Relaxed surfaces of BaRu4Ta5 (P4/nmm)

Miller indices refer to the conventional cell with roughly a = 4.5 Å, c = 20.3 Å. A slab's termination, or an adsorbate's site, needn't be the most stable one. Unless it was free, the lattice is the bulk crystal's, which may come from another functional.

A (001) slab (4 Ba, 16 Ru and 20 Ta atoms), relaxed in r2SCAN:
40
Lattice="6.318 0 0 0 6.3239 0 0 0 33.1664" pbc="T T F"
Ba 4.739 1.581 7.973
Ba 1.58 4.743 7.973
Ru 0 0 10.269
Ru 3.159 0 10.269
Ru 0 3.162 10.269
Ru 3.159 3.162 10.269
Ta 1.58 1.581 11.56
Ta 4.739 1.581 11.594
Ta 1.58 4.743 11.594
Ta 4.739 4.743 11.56
Ru 0 0 13.265
Ru 3.159 0 13.265
Ru 0 3.162 13.265
Ru 3.159 3.162 13.265
Ta 1.58 1.581 14.838
Ta 4.739 1.581 14.845
Ta 1.58 4.743 14.845
Ta 4.739 4.743 14.838
Ta 0 0 16.583
Ta 3.159 0 16.583
Ta 0 3.162 16.583
Ta 3.159 3.162 16.583
Ta 1.58 1.581 18.322
Ta 4.739 1.581 18.329
Ta 1.58 4.743 18.329
Ta 4.739 4.743 18.322
Ru 0 0 19.901
Ru 3.159 0 19.901
Ru 0 3.162 19.901
Ru 3.159 3.162 19.901
Ta 1.58 1.581 21.573
Ta 4.739 1.581 21.607
Ta 1.58 4.743 21.607
Ta 4.739 4.743 21.573
Ru 0 0 22.897
Ru 3.159 0 22.897
Ru 0 3.162 22.897
Ru 3.159 3.162 22.897
Ba 1.58 1.581 25.193
Ba 4.739 4.743 25.193

A (001) slab with Ba4 beyond the crystal's formula (8 Ba, 16 Ru and 20 Ta atoms), relaxed in r2SCAN:
44
Lattice="6.318 0 0 0 6.3239 0 0 0 41.5871" pbc="T T F"
Ba 1.58 1.581 8.391
Ba 4.739 4.743 8.391
Ba 4.739 1.581 12.072
Ba 1.58 4.743 12.072
Ru 0 0 14.484
Ru 3.159 0 14.484
Ru 0 3.162 14.484
Ru 3.159 3.162 14.484
Ta 1.58 1.581 15.767
Ta 4.739 1.581 15.787
Ta 1.58 4.743 15.787
Ta 4.739 4.743 15.767
Ru 0 0 17.476
Ru 3.159 0 17.476
Ru 0 3.162 17.476
Ru 3.159 3.162 17.476
Ta 1.58 1.581 19.043
Ta 4.739 1.581 19.046
Ta 1.58 4.743 19.046
Ta 4.739 4.743 19.043
Ta 0 0 20.794
Ta 3.159 0 20.794
Ta 0 3.162 20.794
Ta 3.159 3.162 20.794
Ta 1.58 1.581 22.541
Ta 4.739 1.581 22.544
Ta 1.58 4.743 22.544
Ta 4.739 4.743 22.541
Ru 0 0 24.111
Ru 3.159 0 24.111
Ru 0 3.162 24.111
Ru 3.159 3.162 24.111
Ta 1.58 1.581 25.8
Ta 4.739 1.581 25.821
Ta 1.58 4.743 25.821
Ta 4.739 4.743 25.8
Ru 0 0 27.103
Ru 3.159 0 27.103
Ru 0 3.162 27.103
Ru 3.159 3.162 27.103
Ba 1.58 1.581 29.515
Ba 4.739 4.743 29.515
Ba 4.739 1.581 33.196
Ba 1.58 4.743 33.196
